Relaxed crystal structures

Na4AuPb (Fmmm), relaxed in r2SCAN:
{"group": "Fmmm", "cell": {"a": 5.473, "b": 9.822, "c": 23.313}, "sites": [["Na", "8h", 0, 0.1636, 0], ["Na", "8i", 0, 0, 0.293], ["Na", "16m", 0, 0.1678, 0.1374], ["Au", "8f", 0.25, 0.25, 0.25], ["Pb", "8i", 0, 0, 0.432]]}

NaAu (Pm-3m), relaxed in r2SCAN:
{"group": "Pm-3m", "cell": {"a": 3.464}, "sites": [["Na", "1a", 0, 0, 0], ["Au", "1b", 0.5, 0.5, 0.5]]}

NaLi2Au (Fm-3m), relaxed in r2SCAN:
{"group": "Fm-3m", "cell": {"a": 6.576}, "sites": [["Au", "4a", 0, 0, 0], ["Na", "4b", 0.5, 0.5, 0.5], ["Li", "8c", 0.25, 0.25, 0.25]]}

Na3Au (P63/mcm), relaxed in r2SCAN:
{"group": "P6_3/mcm", "cell": {"a": 7.197, "c": 5.582}, "sites": [["Au", "2b", 0, 0, 0], ["Na", "6g", 0.3545, 0, 0.25]]}

Na2Li2Au (P4/nmm), relaxed in r2SCAN:
{"group": "P4/nmm", "origin": 2, "cell": {"a": 4.452, "c": 12.791}, "sites": [["Au", "2c", 0.25, 0.25, 0.0075], ["Li", "4f", 0.75, 0.25, 0.1126], ["Na", "2c", 0.25, 0.25, 0.2935], ["Na", "2c", 0.25, 0.25, 0.5837]]}

Na2Au (P6/mmm), relaxed in r2SCAN:
{"group": "P6/mmm", "cell": {"a": 4.965, "c": 2.962}, "sites": [["Au", "1a", 0, 0, 0], ["Na", "2d", "1/3", "2/3", 0.5]]}

Na3Au (Cmme), relaxed in PBEsol:
{"group": "Cmme", "cell": {"a": 5.508, "b": 10.514, "c": 7.794}, "sites": [["Au", "4a", 0.25, 0, 0], ["Na", "4g", 0, 0.25, 0.1217], ["Na", "8m", 0, 0.9084, 0.3166]]}

Na2LiAu (Cmme), relaxed in r2SCAN:
{"group": "Cmme", "cell": {"a": 5.559, "b": 9.307, "c": 8.049}, "sites": [["Au", "4a", 0.25, 0, 0], ["Li", "4g", 0, 0.25, 0.0804], ["Na", "8m", 0, 0.9146, 0.3093]]}

Na4AuCd (I422), relaxed in PBEsol:
{"group": "I422", "cell": {"a": 7.659, "c": 5.48}, "sites": [["Au", "2a", 0, 0, 0], ["Cd", "2b", 0, 0, 0.5], ["Na", "8j", 0.1656, 0.6656, 0.25]]}

Na4AuHg (I422), relaxed in PBEsol:
{"group": "I422", "cell": {"a": 7.586, "c": 5.503}, "sites": [["Au", "2a", 0, 0, 0], ["Hg", "2b", 0, 0, 0.5], ["Na", "8j", 0.1667, 0.6667, 0.25]]}

Na2Au (I4/mcm), relaxed in PBEsol:
{"group": "I4/mcm", "cell": {"a": 7.314, "c": 5.521}, "sites": [["Au", "4a", 0, 0, 0.25], ["Na", "8h", 0.1718, 0.6718, 0]]}

Na4PtAu (I422), relaxed in PBEsol:
{"group": "I422", "cell": {"a": 7.227, "c": 5.404}, "sites": [["Au", "2a", 0, 0, 0], ["Pt", "2b", 0, 0, 0.5], ["Na", "8j", 0.1738, 0.6738, 0.25]]}
